Relaxed surfaces of CrAsNa (P4/nmm)

Miller indices refer to the conventional cell with roughly a = 4.0 Å, c = 6.9 Å. A slab's termination, or an adsorbate's site, needn't be the most stable one. Unless it was free, the lattice is the bulk crystal's, which may come from another functional.

A (001) slab (4 As, 4 Cr and 4 Na atoms), relaxed in r2SCAN+rVV10:
12
Lattice="4.0026 0 0 0 4.0026 0 0 0 27.2307" pbc="T T F"
Na 1.001 1.001 7.423
As 3.002 3.002 8.405
Cr 3.002 1.001 10
Cr 1.001 3.002 10
As 1.001 1.001 11.587
Na 3.002 3.002 12.594
Na 1.001 1.001 14.637
As 3.002 3.002 15.644
Cr 3.002 1.001 17.231
Cr 1.001 3.002 17.231
As 1.001 1.001 18.826
Na 3.002 3.002 19.808
